Relaxed structures from a DFT study of C in place of N at the 180° domain wall on (21-30) in wurtzite AlN

They can include metastable forms and reference structures, such as a clean host or a free molecule. Learned potentials proposed many of the starting structures, and made any amorphous part.

The defect with the wall at one place (Al108CN107, charge -1), relaxed in r2SCAN+rVV10:
216
Lattice="9.9454 0 0 0 8.2116 0 -0.0002 2.931 27.5021" pbc="T T T"
N 2.642 0.243 0.375
N 7.615 0.243 0.375
Al 4.556 0.255 0.382
Al 9.529 0.255 0.382
N 0.155 1.987 0.715
Al 2.07 1.973 0.719
N 5.127 1.987 0.715
Al 7.042 1.973 0.719
N 2.637 5.529 1.396
Al 4.557 5.532 1.407
N 7.61 5.529 1.396
Al 9.53 5.532 1.407
N 0.168 7.281 1.709
Al 2.054 7.275 1.704
N 5.14 7.281 1.71
Al 7.027 7.275 1.703
N 2.651 2.592 2.388
Al 4.541 2.59 2.387
N 7.623 2.592 2.388
Al 9.514 2.591 2.386
N 0.165 4.344 2.726
Al 2.056 4.349 2.725
N 5.137 4.344 2.727
Al 7.029 4.348 2.724
N 2.646 7.868 3.398
Al 4.542 7.87 3.408
N 7.618 7.868 3.396
Al 9.515 7.871 3.406
N 0.16 1.417 3.737
Al 2.057 1.414 3.746
N 5.132 1.417 3.739
Al 7.03 1.414 3.745
N 2.646 4.932 4.416
Al 4.542 4.932 4.426
N 7.619 4.932 4.415
Al 9.515 4.933 4.425
N 0.16 6.693 4.747
Al 2.058 6.693 4.758
N 5.132 6.692 4.75
Al 7.031 6.693 4.755
N 2.646 2.001 5.431
Al 4.544 2 5.439
N 7.619 2.001 5.429
Al 9.517 2.002 5.437
N 0.16 3.759 5.767
Al 2.058 3.76 5.778
N 5.133 3.759 5.769
Al 7.03 3.76 5.776
N 2.646 7.279 6.443
N 7.619 7.28 6.439
Al 9.517 7.281 6.448
Al 4.543 7.279 6.453
N 0.16 0.828 6.779
Al 2.058 0.827 6.794
N 5.133 0.826 6.783
Al 7.031 0.827 6.792
N 2.647 4.345 7.462
Al 4.544 4.345 7.472
N 7.62 4.345 7.458
Al 9.518 4.346 7.471
N 0.162 6.106 7.783
Al 2.058 6.106 7.809
N 5.133 6.104 7.795
Al 7.03 6.105 7.803
N 2.648 1.413 8.476
Al 4.545 1.412 8.489
N 7.62 1.413 8.473
Al 9.519 1.415 8.485
N 0.161 3.173 8.81
Al 2.057 3.173 8.83
N 5.136 3.171 8.813
Al 7.035 3.173 8.826
N 2.651 6.692 9.488
Al 4.545 6.689 9.503
N 7.621 6.692 9.478
Al 9.52 6.692 9.488
N 0.164 8.447 9.815
Al 2.06 8.449 9.843
N 5.135 8.448 9.83
Al 7.033 8.447 9.837
N 2.649 3.758 10.51
Al 4.545 3.757 10.519
N 7.627 3.758 10.506
Al 9.529 3.763 10.529
N 0.166 5.529 10.813
N 5.141 5.513 10.836
Al 7.036 5.519 10.848
Al 2.061 5.521 10.867
N 2.653 9.034 11.525
Al 4.547 9.035 11.538
N 7.621 9.032 11.516
Al 9.524 9.032 11.524
N 0.167 2.561 11.842
Al 2.059 2.586 11.88
N 5.141 2.582 11.855
Al 7.035 2.578 11.863
N 2.692 6.106 12.534
N 7.599 6.117 12.518
Al 9.52 6.098 12.546
Al 4.575 6.099 12.551
Al 2.059 7.845 12.881
N 0.166 7.878 12.865
N 5.14 7.87 12.89
Al 7.034 7.86 12.879
N 7.603 3.132 13.553
N 2.694 3.157 13.559
Al 4.573 3.17 13.569
Al 9.516 3.155 13.567
C 0.146 4.918 13.904
Al 2.046 4.925 13.908
N 5.182 4.923 13.898
Al 7.101 4.92 13.904
N 2.652 8.441 14.582
N 7.632 8.43 14.581
Al 9.525 8.422 14.584
Al 4.536 8.452 14.589
N 0.149 1.948 14.901
Al 2.065 1.987 14.874
N 5.131 1.98 14.903
Al 7.05 1.968 14.886
N 2.697 5.542 15.583
Al 4.596 5.542 15.569
N 7.573 5.526 15.619
Al 9.518 5.534 15.581
Al 2.062 7.248 15.906
N 5.134 7.286 15.925
Al 7.044 7.261 15.917
N 0.148 7.277 15.954
Al 0.248 2.604 16.656
N 2.169 2.593 16.667
Al 5.234 2.592 16.67
N 7.145 2.575 16.676
Al 2.755 4.324 16.995
N 4.673 4.322 17.02
Al 7.707 4.312 17.022
N 9.608 4.32 17.051
Al 0.259 7.881 17.703
N 2.179 7.875 17.698
Al 5.225 7.877 17.696
N 7.145 7.874 17.707
Al 2.754 9.624 17.985
N 4.643 9.626 18.015
Al 7.737 9.617 17.997
N 9.621 9.63 18.018
Al 0.27 4.933 18.682
N 2.165 4.936 18.686
Al 5.244 4.933 18.679
N 7.13 4.936 18.707
Al 2.756 6.694 19.01
N 4.648 6.688 19.032
Al 7.731 6.691 19.016
N 9.622 6.69 19.039
Al 0.271 10.219 19.698
N 2.168 10.214 19.702
Al 5.243 10.215 19.697
N 7.14 10.214 19.706
Al 2.755 3.761 20.03
N 4.651 3.76 20.047
Al 7.731 3.759 20.04
N 9.627 3.762 20.056
Al 0.271 7.279 20.717
N 2.168 7.278 20.721
Al 5.244 7.277 20.713
N 7.14 7.278 20.725
Al 2.755 9.039 21.044
Al 7.728 9.038 21.048
N 4.654 9.038 21.058
N 9.627 9.039 21.06
Al 0.271 4.347 21.733
N 2.168 4.347 21.735
Al 5.242 4.345 21.728
N 7.139 4.346 21.74
Al 2.757 6.106 22.065
N 4.654 6.105 22.075
Al 7.729 6.105 22.067
N 9.627 6.106 22.079
Al 0.269 9.625 22.746
Al 5.242 9.624 22.745
N 2.169 9.625 22.75
N 7.141 9.625 22.753
Al 2.758 3.173 23.078
N 4.654 3.173 23.089
Al 7.731 3.173 23.081
N 9.627 3.173 23.092
Al 0.27 6.692 23.761
N 2.168 6.69 23.766
Al 5.243 6.692 23.759
N 7.14 6.69 23.768
Al 2.758 8.448 24.094
N 4.655 8.45 24.105
Al 7.731 8.448 24.095
N 9.628 8.45 24.107
Al 0.272 3.758 24.782
N 2.163 3.763 24.777
Al 5.244 3.757 24.78
N 7.135 3.762 24.779
Al 2.759 5.516 25.118
N 4.65 5.514 25.117
Al 7.732 5.516 25.119
N 9.622 5.514 25.118
Al 0.274 9.043 25.8
N 2.16 9.037 25.793
Al 5.246 9.043 25.799
N 7.133 9.037 25.794
Al 2.743 10.786 26.097
N 4.663 10.789 26.108
Al 7.716 10.786 26.098
N 9.636 10.789 26.109
Al 0.258 6.133 26.786
N 2.173 6.119 26.789
Al 5.23 6.133 26.785
N 7.145 6.12 26.79
Al 2.744 7.851 27.122
N 4.658 7.864 27.128
Al 7.716 7.851 27.122
N 9.631 7.864 27.129

The defect with the wall at one place (Al108CN107, charge -1), relaxed in r2SCAN+rVV10:
216
Lattice="9.9454 0 0 0 8.2116 0 -0.0002 2.931 27.5021" pbc="T T T"
N 2.642 0.243 0.376
N 7.614 0.243 0.376
Al 4.557 0.255 0.382
Al 9.529 0.255 0.382
N 0.155 1.987 0.715
Al 2.07 1.973 0.719
N 5.127 1.987 0.715
Al 7.042 1.973 0.718
N 2.637 5.529 1.397
Al 4.557 5.532 1.407
N 7.61 5.529 1.396
Al 9.53 5.532 1.407
N 0.168 7.281 1.709
Al 2.054 7.275 1.704
N 5.14 7.281 1.71
Al 7.027 7.275 1.703
N 2.651 2.592 2.388
Al 4.541 2.59 2.386
N 7.623 2.592 2.387
Al 9.514 2.591 2.386
N 0.165 4.344 2.726
Al 2.056 4.349 2.725
N 5.137 4.343 2.727
Al 7.029 4.349 2.724
N 2.646 7.868 3.398
Al 4.542 7.87 3.408
N 7.618 7.869 3.396
Al 9.515 7.871 3.406
N 0.16 1.417 3.737
Al 2.058 1.414 3.746
N 5.132 1.417 3.739
Al 7.03 1.414 3.745
N 2.646 4.932 4.417
Al 4.543 4.932 4.426
N 7.619 4.932 4.415
Al 9.516 4.933 4.425
N 0.16 6.693 4.747
Al 2.059 6.693 4.758
N 5.132 6.692 4.751
Al 7.031 6.693 4.755
N 2.647 2.001 5.431
Al 4.544 2 5.439
N 7.619 2.001 5.429
Al 9.517 2.002 5.436
N 0.16 3.759 5.767
Al 2.058 3.76 5.779
N 5.133 3.759 5.769
Al 7.031 3.76 5.776
N 2.647 7.279 6.443
N 7.619 7.28 6.439
Al 9.517 7.281 6.448
Al 4.544 7.279 6.454
N 0.161 0.828 6.778
Al 2.058 0.827 6.794
N 5.133 0.826 6.783
Al 7.031 0.827 6.791
N 2.648 4.345 7.462
Al 4.545 4.345 7.473
N 7.62 4.345 7.458
Al 9.519 4.346 7.471
N 0.162 6.106 7.782
Al 2.059 6.105 7.809
N 5.133 6.104 7.795
Al 7.031 6.105 7.803
N 2.649 1.414 8.476
Al 4.546 1.412 8.488
N 7.62 1.413 8.472
Al 9.519 1.416 8.484
N 0.161 3.173 8.811
Al 2.058 3.173 8.831
N 5.136 3.171 8.814
Al 7.036 3.173 8.827
N 2.652 6.691 9.489
Al 4.545 6.689 9.503
N 7.621 6.692 9.478
Al 9.521 6.691 9.487
N 0.164 8.447 9.813
Al 2.061 8.449 9.841
N 5.136 8.448 9.828
Al 7.033 8.447 9.835
N 2.65 3.758 10.511
Al 4.545 3.758 10.52
N 7.627 3.758 10.507
Al 9.53 3.764 10.529
N 0.167 5.53 10.813
N 5.141 5.514 10.838
Al 7.036 5.519 10.848
Al 2.061 5.521 10.868
N 2.654 9.033 11.523
Al 4.546 9.035 11.535
N 7.623 9.033 11.513
Al 9.523 9.032 11.52
N 0.168 2.56 11.842
Al 2.061 2.583 11.883
N 5.141 2.581 11.854
Al 7.036 2.578 11.865
N 2.694 6.107 12.537
N 7.598 6.121 12.518
Al 9.52 6.099 12.547
Al 4.578 6.099 12.556
Al 2.061 7.849 12.881
N 0.167 7.881 12.863
N 5.141 7.873 12.886
Al 7.035 7.866 12.879
N 2.693 3.149 13.561
N 7.598 3.127 13.555
Al 4.577 3.171 13.565
Al 9.519 3.156 13.56
C 0.141 4.921 13.907
Al 2.047 4.92 13.899
N 5.178 4.926 13.907
Al 7.107 4.921 13.899
N 2.652 8.442 14.58
Al 4.541 8.445 14.585
N 7.63 8.437 14.578
Al 9.527 8.418 14.581
N 0.168 1.952 14.924
Al 2.054 1.993 14.91
N 5.143 1.984 14.929
Al 7.033 1.979 14.92
N 2.694 5.516 15.615
Al 4.568 5.518 15.6
N 7.604 5.519 15.633
Al 9.51 5.513 15.608
Al 2.063 7.249 15.9
N 0.145 7.274 15.948
N 5.129 7.274 15.918
Al 7.046 7.263 15.907
N 2.637 2.598 16.596
Al 4.551 2.611 16.586
N 7.618 2.593 16.596
Al 9.539 2.613 16.575
Al 2.061 4.336 16.917
N 5.133 4.333 16.948
Al 7.044 4.324 16.932
N 0.149 4.336 16.978
Al 0.259 7.883 17.696
N 2.174 7.866 17.695
Al 5.226 7.88 17.686
N 7.14 7.87 17.698
Al 2.737 9.598 18.021
N 4.653 9.61 18.033
Al 7.722 9.598 18.023
N 9.632 9.614 18.039
Al 0.258 4.943 18.724
N 2.179 4.942 18.718
Al 5.226 4.941 18.712
N 7.145 4.939 18.722
Al 2.76 6.686 19.007
N 4.647 6.693 19.029
Al 7.732 6.686 19.009
N 9.618 6.695 19.038
Al 0.271 10.218 19.694
N 2.162 10.217 19.708
Al 5.244 10.214 19.69
N 7.135 10.216 19.707
Al 2.757 3.761 20.029
N 4.648 3.755 20.049
Al 7.73 3.761 20.033
N 9.62 3.757 20.06
Al 0.271 7.284 20.717
N 2.168 7.282 20.72
Al 5.244 7.282 20.712
N 7.14 7.281 20.72
Al 2.756 9.039 21.05
N 4.654 9.041 21.059
Al 7.729 9.039 21.05
N 9.626 9.042 21.063
Al 0.271 4.346 21.737
N 2.167 4.345 21.738
Al 5.243 4.344 21.731
N 7.139 4.345 21.739
Al 2.755 6.106 22.062
N 4.654 6.105 22.072
Al 7.728 6.106 22.063
N 9.626 6.106 22.076
Al 0.268 9.626 22.748
Al 5.241 9.625 22.745
N 2.168 9.626 22.753
N 7.14 9.626 22.753
Al 2.757 3.174 23.08
N 4.653 3.173 23.09
Al 7.73 3.174 23.081
N 9.626 3.174 23.094
Al 0.27 6.693 23.76
N 2.168 6.69 23.765
Al 5.242 6.692 23.757
N 7.14 6.69 23.765
Al 2.757 8.448 24.095
N 4.654 8.45 24.105
Al 7.73 8.447 24.095
N 9.627 8.45 24.107
Al 0.271 3.758 24.783
N 2.163 3.763 24.779
Al 5.244 3.758 24.781
N 7.135 3.763 24.779
Al 2.759 5.516 25.117
N 4.649 5.514 25.116
Al 7.731 5.516 25.117
N 9.622 5.515 25.117
Al 0.273 9.043 25.8
N 2.16 9.037 25.794
Al 5.246 9.043 25.799
N 7.132 9.037 25.794
Al 2.743 10.786 26.098
N 4.663 10.789 26.108
Al 7.715 10.786 26.098
N 9.635 10.789 26.109
Al 0.258 6.134 26.786
N 2.173 6.12 26.789
Al 5.23 6.133 26.785
N 7.145 6.12 26.789
Al 2.744 7.851 27.122
N 4.658 7.864 27.129
Al 7.716 7.851 27.122
N 9.63 7.864 27.129
